Relaxed structures from a DFT study of Ga on As's site at the Ga core of the 30° Shockley partial in GaAs (F-43m)

They can include metastable forms and reference structures, such as a clean host or a free molecule. Learned potentials proposed many of the starting structures, and made any amorphous part.

The defect in the perfect supercell (As287Ga289), relaxed in r2SCAN:
576
Lattice="20.8284 -19.6372 0 20.8284 19.6372 0 0 0 16.0337" pbc="T T T"
As 20.832 -17.182 0.001
Ga 23.145 -16.363 0
As 16.197 -13.921 0
As 23.142 -13.909 0
Ga 18.51 -13.098 0
Ga 25.455 -13.089 0.001
As 11.572 -10.645 -0.001
As 18.509 -10.642 0
As 25.451 -10.636 0
Ga 13.884 -9.824 -0.001
Ga 20.822 -9.82 0
Ga 27.762 -9.812 0.005
As 13.884 -7.368 -0.001
As 20.821 -7.365 0
As 27.756 -7.362 0.002
Ga 9.26 -6.547 0
Ga 16.196 -6.547 -0.001
Ga 23.134 -6.545 0
Ga 30.058 -6.515 0.027
As 9.261 -4.091 0
As 16.196 -4.091 -0.001
As 23.131 -4.091 -0.001
As 30.044 -4.075 0.036
As 37.087 -4.073 0.014
Ga 32.396 -3.38 0.001
Ga 4.639 -3.271 0
Ga 11.573 -3.271 -0.001
Ga 18.508 -3.271 -0.001
Ga 25.445 -3.274 0
As 32.397 -0.87 0.005
As 4.635 -0.815 0
As 11.572 -0.815 0
As 18.511 -0.815 -0.001
As 25.453 -0.82 0
As 39.353 -0.818 0.001
Ga 0.006 0.001 0.001
Ga 6.947 0.004 0
Ga 13.885 0.004 -0.001
Ga 20.826 0.001 -0.001
Ga 27.772 -0.008 -0.002
As 27.771 2.448 -0.001
As 6.946 2.46 0
As 13.886 2.462 -0.001
As 20.828 2.456 -0.001
Ga 9.259 3.28 0
Ga 23.143 3.273 -0.001
Ga 37.024 3.258 -0.002
As 9.258 5.739 0
As 23.144 5.728 -0.001
Ga 25.459 6.545 -0.001
Ga 32.4 6.536 -0.001
Ga 11.572 6.557 -0.001
Ga 18.519 6.551 -0.001
As 11.57 9.023 0.002
As 18.52 9.005 -0.001
As 25.46 8.999 -0.001
Ga 20.836 9.823 0
Ga 27.774 9.816 -0.001
As 13.901 12.325 0.021
As 20.837 12.277 0.001
As 27.775 12.271 0
Ga 16.238 13.124 0.005
Ga 23.151 13.095 0.001
As 23.156 15.549 0.001
Ga 18.556 16.365 0.02
Ga 19.67 -16.368 2.004
As 19.669 -13.913 2.004
As 26.614 -13.906 2.004
Ga 15.041 -13.099 2.003
Ga 21.982 -13.092 2.004
As 15.04 -10.643 2.004
As 21.98 -10.638 2.004
As 28.925 -10.631 2.005
Ga 10.416 -9.824 2.003
Ga 17.353 -9.822 2.004
Ga 24.293 -9.817 2.005
Ga 31.236 -9.805 2.011
As 10.416 -7.368 2.003
As 17.352 -7.366 2.004
As 24.288 -7.364 2.005
As 31.238 -7.354 2.009
Ga 12.728 -6.548 2.003
Ga 19.664 -6.545 2.004
Ga 26.6 -6.542 2.008
Ga 33.545 -6.515 2.034
As 5.794 -4.091 2.005
As 12.728 -4.091 2.003
As 19.662 -4.09 2.004
As 26.58 -4.09 2.017
As 33.547 -4.075 2.047
Ga 8.106 -3.272 2.004
Ga 15.04 -3.271 2.003
Ga 21.976 -3.272 2.004
Ga 28.888 -3.273 2.022
Ga 35.874 -3.283 1.999
As 1.166 -0.817 2.005
As 8.104 -0.816 2.004
As 15.041 -0.815 2.003
As 21.981 -0.817 2.004
As 28.922 -0.819 2.009
As 35.872 -0.826 2.002
Ga 3.477 0.002 2.005
Ga 10.416 0.004 2.004
Ga 17.355 0.004 2.003
Ga 24.297 -0.001 2.003
Ga 31.245 -0.016 1.998
Ga 38.185 -0.008 2.002
As 31.242 2.444 2.004
As 38.186 2.448 2.004
As 3.475 2.457 2.005
As 10.415 2.461 2.004
As 17.356 2.461 2.002
As 24.299 2.454 2.004
Ga 5.787 3.276 2.005
Ga 12.728 3.28 2.002
Ga 19.672 3.276 2.003
Ga 26.615 3.27 2.002
Ga 33.557 3.257 2
As 12.728 5.739 2.003
As 19.673 5.73 2.003
As 26.615 5.724 2.003
As 33.557 5.716 2.002
Ga 21.989 6.547 2.003
Ga 28.93 6.539 2.002
Ga 8.098 6.552 2.006
Ga 15.041 6.556 1.998
As 15.046 9.019 2.004
As 21.99 9.001 2.004
As 28.931 8.995 2.003
Ga 17.367 9.825 2.005
Ga 24.305 9.819 2.004
As 17.368 12.275 2.009
As 24.307 12.273 2.004
Ga 19.685 13.096 2.007
Ga 26.62 13.091 2.004
As 19.705 15.547 2.019
Ga 22.011 16.366 2.013
As 20.83 -17.184 4.008
Ga 23.143 -16.364 4.008
As 16.199 -13.915 4.008
As 23.141 -13.909 4.008
Ga 18.511 -13.095 4.008
Ga 25.454 -13.089 4.009
As 11.572 -10.643 4.007
As 18.51 -10.639 4.008
As 25.453 -10.635 4.008
Ga 13.885 -9.823 4.008
Ga 20.823 -9.819 4.008
Ga 27.766 -9.812 4.01
As 13.884 -7.367 4.008
As 20.82 -7.364 4.009
As 27.764 -7.359 4.009
Ga 9.261 -6.548 4.008
Ga 16.196 -6.546 4.008
Ga 23.132 -6.544 4.009
Ga 30.078 -6.535 4.013
As 9.263 -4.092 4.007
As 16.193 -4.09 4.007
As 23.122 -4.09 4.013
As 30.076 -4.084 4.012
As 37.037 -4.088 4.008
Ga 4.643 -3.272 4.012
Ga 11.574 -3.272 4.007
Ga 18.505 -3.27 4.007
Ga 25.432 -3.271 4.016
Ga 32.397 -3.272 4.031
As 4.635 -0.817 4.009
As 11.573 -0.815 4.008
As 18.509 -0.814 4.008
As 25.45 -0.817 4.01
As 32.396 -0.819 4.012
As 39.346 -0.82 4.008
Ga 0.003 -0.002 4.008
Ga 6.947 0.002 4.009
Ga 13.885 0.005 4.007
Ga 20.825 0.002 4.008
Ga 27.767 0 4.009
Ga 34.714 -0.009 4.006
As 34.714 2.447 4.008
As 6.945 2.457 4.009
As 13.885 2.461 4.007
As 20.827 2.457 4.008
As 27.768 2.454 4.009
Ga 9.257 3.277 4.009
Ga 16.198 3.28 4.005
Ga 23.142 3.273 4.007
Ga 30.084 3.268 4.008
Ga 37.027 3.266 4.008
As 9.257 5.732 4.009
As 16.2 5.737 4.005
As 23.144 5.728 4.008
As 30.086 5.723 4.007
Ga 18.517 6.549 4.007
Ga 25.459 6.544 4.007
Ga 32.401 6.538 4.007
Ga 11.569 6.553 4.01
As 11.571 9.007 4.009
As 18.519 9.002 4.009
As 25.46 8.999 4.008
Ga 13.885 9.825 4.012
Ga 20.835 9.82 4.009
Ga 27.775 9.815 4.008
As 13.892 12.274 4.012
As 20.838 12.273 4.01
As 27.777 12.27 4.008
Ga 16.207 13.098 4.01
Ga 23.152 13.092 4.009
As 23.162 15.546 4.015
Ga 18.524 16.363 4.01
Ga 19.67 -16.367 6.013
As 19.67 -13.912 6.013
As 26.613 -13.907 6.012
Ga 15.042 -13.096 6.013
Ga 21.983 -13.092 6.012
As 15.041 -10.641 6.013
As 21.981 -10.637 6.012
As 28.926 -10.632 6.012
Ga 10.416 -9.824 6.013
Ga 17.353 -9.821 6.012
Ga 24.294 -9.816 6.012
Ga 31.239 -9.81 6.012
As 10.416 -7.368 6.013
As 17.351 -7.365 6.013
As 24.291 -7.362 6.012
As 31.241 -7.358 6.012
Ga 12.729 -6.547 6.013
Ga 19.663 -6.545 6.012
Ga 26.604 -6.541 6.012
Ga 33.557 -6.539 6.011
As 5.801 -4.093 6.013
As 12.728 -4.091 6.013
As 19.655 -4.09 6.012
As 26.6 -4.088 6.013
As 33.561 -4.09 6.013
Ga 8.11 -3.272 6.012
Ga 15.04 -3.27 6.012
Ga 21.965 -3.271 6.012
Ga 28.917 -3.273 6.013
Ga 35.877 -3.276 6.013
As 1.162 -0.818 6.013
As 8.104 -0.817 6.012
As 15.041 -0.814 6.012
As 21.979 -0.816 6.012
As 28.924 -0.817 6.013
As 35.872 -0.822 6.013
Ga 3.475 0 6.013
Ga 10.416 0.003 6.012
Ga 17.354 0.006 6.012
Ga 24.294 0.002 6.013
Ga 31.239 0.001 6.013
Ga 38.187 -0.005 6.013
As 3.473 2.455 6.013
As 10.415 2.458 6.012
As 17.354 2.463 6.012
As 24.297 2.457 6.013
As 31.241 2.454 6.013
As 38.186 2.45 6.013
Ga 5.786 3.275 6.012
Ga 12.728 3.278 6.012
Ga 19.671 3.275 6.012
Ga 26.613 3.273 6.013
Ga 33.558 3.266 6.013
As 12.729 5.733 6.012
As 19.672 5.729 6.012
As 26.614 5.727 6.013
As 33.557 5.721 6.013
Ga 15.043 6.55 6.012
Ga 21.988 6.546 6.012
Ga 28.93 6.541 6.013
Ga 8.098 6.551 6.012
As 15.047 9.002 6.011
As 21.991 8.999 6.012
As 28.931 8.996 6.013
Ga 17.362 9.823 6.012
Ga 24.306 9.817 6.012
As 17.365 12.275 6.012
As 24.309 12.271 6.012
Ga 19.68 13.093 6.012
Ga 26.622 13.089 6.013
As 19.682 15.546 6.013
Ga 21.996 16.365 6.013
As 20.829 -17.184 8.017
Ga 23.143 -16.364 8.017
As 16.199 -13.915 8.017
As 23.141 -13.909 8.017
Ga 18.511 -13.095 8.017
Ga 25.454 -13.089 8.016
As 11.572 -10.643 8.018
As 18.51 -10.639 8.017
As 25.453 -10.635 8.016
Ga 13.884 -9.823 8.017
Ga 20.823 -9.819 8.016
Ga 27.765 -9.812 8.014
As 13.884 -7.367 8.017
As 20.82 -7.364 8.016
As 27.764 -7.359 8.015
Ga 9.261 -6.548 8.017
Ga 16.196 -6.546 8.017
Ga 23.132 -6.544 8.015
Ga 30.077 -6.536 8.011
As 9.263 -4.092 8.018
As 16.194 -4.09 8.018
As 23.122 -4.09 8.012
As 30.076 -4.084 8.013
As 37.037 -4.089 8.017
Ga 4.643 -3.272 8.013
Ga 11.574 -3.272 8.018
Ga 18.505 -3.27 8.018
Ga 25.432 -3.271 8.009
Ga 32.397 -3.273 7.995
As 4.635 -0.817 8.016
As 11.573 -0.815 8.017
As 18.509 -0.814 8.017
As 25.45 -0.817 8.015
As 32.396 -0.82 8.015
As 39.346 -0.82 8.017
Ga 0.003 -0.002 8.017
Ga 6.947 0.002 8.016
Ga 13.885 0.004 8.018
Ga 20.825 0.002 8.017
Ga 27.767 0 8.016
Ga 34.714 -0.01 8.02
As 34.714 2.447 8.018
As 6.945 2.457 8.016
As 13.885 2.461 8.017
As 20.827 2.457 8.017
As 27.768 2.454 8.017
Ga 9.257 3.277 8.016
Ga 16.198 3.28 8.019
Ga 23.142 3.274 8.018
Ga 30.085 3.266 8.019
Ga 37.027 3.266 8.018
As 9.257 5.732 8.016
As 16.2 5.737 8.018
As 23.144 5.728 8.017
As 30.086 5.722 8.019
Ga 18.517 6.549 8.017
Ga 25.459 6.545 8.018
Ga 32.401 6.537 8.018
Ga 11.569 6.553 8.014
As 11.571 9.006 8.015
As 18.519 9.002 8.015
As 25.461 8.999 8.017
Ga 13.885 9.824 8.01
Ga 20.835 9.82 8.016
Ga 27.775 9.815 8.018
As 13.893 12.273 8.009
As 20.838 12.273 8.014
As 27.777 12.271 8.018
Ga 16.207 13.098 8.013
Ga 23.153 13.092 8.015
As 23.162 15.546 8.011
Ga 18.524 16.363 8.016
Ga 19.67 -16.368 10.021
As 19.669 -13.913 10.021
As 26.614 -13.906 10.02
Ga 15.041 -13.1 10.022
Ga 21.982 -13.092 10.02
As 15.04 -10.643 10.021
As 21.98 -10.638 10.02
As 28.925 -10.631 10.019
Ga 10.416 -9.824 10.022
Ga 17.353 -9.822 10.021
Ga 24.293 -9.817 10.019
Ga 31.236 -9.805 10.012
As 10.416 -7.368 10.022
As 17.352 -7.366 10.021
As 24.288 -7.364 10.019
As 31.238 -7.355 10.015
Ga 12.728 -6.548 10.021
Ga 19.664 -6.545 10.021
Ga 26.6 -6.542 10.016
Ga 33.546 -6.517 9.987
As 5.794 -4.09 10.021
As 12.728 -4.091 10.022
As 19.662 -4.09 10.021
As 26.58 -4.09 10.008
As 33.548 -4.077 9.978
Ga 8.106 -3.272 10.021
Ga 15.04 -3.271 10.022
Ga 21.976 -3.272 10.021
Ga 28.887 -3.273 10.003
Ga 35.874 -3.283 10.027
As 1.165 -0.817 10.02
As 8.104 -0.816 10.021
As 15.041 -0.815 10.022
As 21.981 -0.817 10.021
As 28.922 -0.82 10.018
As 35.872 -0.827 10.024
Ga 3.477 0.002 10.02
Ga 10.416 0.004 10.021
Ga 17.355 0.004 10.022
Ga 24.297 -0.001 10.022
Ga 31.246 -0.02 10.031
Ga 38.185 -0.008 10.023
As 31.242 2.442 10.024
As 38.185 2.448 10.022
As 3.475 2.457 10.02
As 10.416 2.461 10.021
As 17.356 2.461 10.022
As 24.299 2.454 10.021
Ga 5.787 3.276 10.02
Ga 12.728 3.28 10.022
Ga 19.672 3.276 10.022
Ga 26.615 3.27 10.023
Ga 33.557 3.257 10.026
As 12.728 5.738 10.021
As 19.673 5.731 10.021
As 26.615 5.725 10.022
As 33.557 5.715 10.023
Ga 21.989 6.548 10.021
Ga 28.93 6.539 10.024
Ga 8.098 6.552 10.018
Ga 15.041 6.555 10.025
As 15.047 9.017 10.018
As 21.99 9.002 10.021
As 28.931 8.995 10.023
Ga 17.368 9.825 10.019
Ga 24.305 9.819 10.021
As 17.369 12.275 10.014
As 24.307 12.274 10.021
Ga 19.685 13.096 10.017
Ga 26.62 13.091 10.021
As 19.705 15.547 10.006
Ga 22.011 16.366 10.012
As 20.832 -17.182 12.025
Ga 23.145 -16.363 12.025
As 16.197 -13.921 12.026
As 23.142 -13.909 12.025
Ga 18.51 -13.098 12.025
Ga 25.455 -13.089 12.024
As 11.572 -10.645 12.026
As 18.509 -10.642 12.025
As 25.45 -10.636 12.024
Ga 13.884 -9.824 12.025
Ga 20.822 -9.82 12.025
Ga 27.762 -9.813 12.019
As 13.884 -7.368 12.025
As 20.821 -7.365 12.025
As 27.755 -7.363 12.022
Ga 9.26 -6.547 12.025
Ga 16.196 -6.547 12.025
Ga 23.134 -6.545 12.024
Ga 30.056 -6.517 11.997
As 9.261 -4.091 12.025
As 16.196 -4.091 12.025
As 23.131 -4.091 12.025
As 30.041 -4.077 11.99
As 37.086 -4.073 12.012
Ga 32.395 -3.389 12.025
Ga 4.639 -3.271 12.025
Ga 11.573 -3.271 12.026
Ga 18.508 -3.271 12.025
Ga 25.445 -3.274 12.025
As 32.398 -0.877 12.025
As 4.635 -0.815 12.025
As 11.572 -0.815 12.025
As 18.511 -0.815 12.025
As 25.453 -0.819 12.025
As 39.353 -0.819 12.025
Ga 0.006 0.001 12.025
Ga 6.947 0.004 12.025
Ga 13.885 0.004 12.026
Ga 20.826 0.001 12.025
Ga 27.772 -0.008 12.027
Ga 34.707 -0.039 12.04
As 27.771 2.449 12.026
As 34.712 2.428 12.029
As 6.946 2.46 12.025
As 13.886 2.462 12.025
As 20.828 2.456 12.025
Ga 9.259 3.28 12.025
Ga 16.199 3.28 12.026
Ga 23.144 3.273 12.026
Ga 30.089 3.258 12.029
Ga 37.024 3.257 12.027
As 9.258 5.738 12.024
As 16.202 5.738 12.026
As 23.144 5.728 12.025
As 30.087 5.716 12.027
Ga 25.459 6.545 12.026
Ga 32.4 6.535 12.026
Ga 11.572 6.556 12.025
Ga 18.519 6.552 12.025
As 11.57 9.022 12.022
As 18.52 9.005 12.025
As 25.46 8.999 12.025
Ga 13.886 9.828 12.025
Ga 20.836 9.823 12.025
Ga 27.775 9.816 12.026
As 13.904 12.319 11.997
As 20.837 12.277 12.024
As 27.775 12.272 12.025
Ga 16.239 13.123 12.019
Ga 23.151 13.095 12.024
As 23.156 15.549 12.024
Ga 18.556 16.365 12.006
Ga 19.672 -16.368 14.03
As 19.669 -13.912 14.029
As 26.616 -13.902 14.029
Ga 15.041 -13.101 14.029
Ga 21.983 -13.092 14.029
As 15.04 -10.644 14.029
As 21.98 -10.637 14.029
As 28.921 -10.621 14.029
Ga 17.353 -9.823 14.029
Ga 24.294 -9.817 14.029
Ga 31.24 -9.811 14.028
As 10.416 -7.367 14.029
As 17.352 -7.367 14.029
As 24.291 -7.363 14.029
As 31.204 -7.322 14.028
Ga 33.548 -6.695 14.022
Ga 12.728 -6.548 14.029
Ga 19.665 -6.546 14.029
Ga 26.603 -6.54 14.029
As 5.794 -4.09 14.029
As 12.728 -4.091 14.029
As 19.663 -4.091 14.029
As 26.604 -4.088 14.029
Ga 33.563 -3.954 14.033
Ga 35.879 -3.374 14.03
Ga 8.106 -3.271 14.029
Ga 15.04 -3.271 14.029
Ga 21.976 -3.273 14.029
Ga 28.927 -3.283 14.03
As 35.882 -0.866 14.03
As 1.165 -0.816 14.03
As 8.104 -0.815 14.029
As 15.042 -0.815 14.029
As 21.982 -0.818 14.029
As 28.929 -0.827 14.03
Ga 3.478 0.003 14.029
Ga 10.416 0.004 14.029
Ga 17.355 0.004 14.029
Ga 24.298 -0.002 14.029
Ga 31.258 -0.039 14.03
Ga 38.182 -0.014 14.03
As 31.246 2.428 14.03
As 38.187 2.446 14.03
As 3.476 2.459 14.029
As 10.416 2.462 14.029
As 17.357 2.46 14.029
As 24.299 2.453 14.029
Ga 5.79 3.278 14.029
Ga 12.729 3.28 14.029
Ga 19.673 3.276 14.029
Ga 26.615 3.269 14.03
Ga 33.557 3.254 14.03
As 12.729 5.741 14.029
As 19.674 5.731 14.029
As 26.615 5.724 14.029
As 33.556 5.713 14.03
Ga 21.989 6.548 14.029
Ga 28.93 6.539 14.03
Ga 8.103 6.554 14.029
Ga 15.043 6.557 14.029
As 15.048 9.023 14.028
As 21.99 9.002 14.029
As 28.93 8.995 14.03
Ga 17.37 9.832 14.029
Ga 24.305 9.82 14.029
Ga 31.244 9.813 14.029
As 17.369 12.283 14.029
As 24.306 12.274 14.029
Ga 19.686 13.101 14.029
Ga 26.62 13.092 14.029
As 19.689 15.553 14.03
Ga 22 16.366 14.03
Ga 34.707 -0.038 16.02
As 34.712 2.429 16.031
Ga 16.199 3.28 16.032
Ga 30.089 3.258 16.031
As 16.201 5.738 16.031
As 30.087 5.716 16.032
Ga 13.885 9.832 16.029
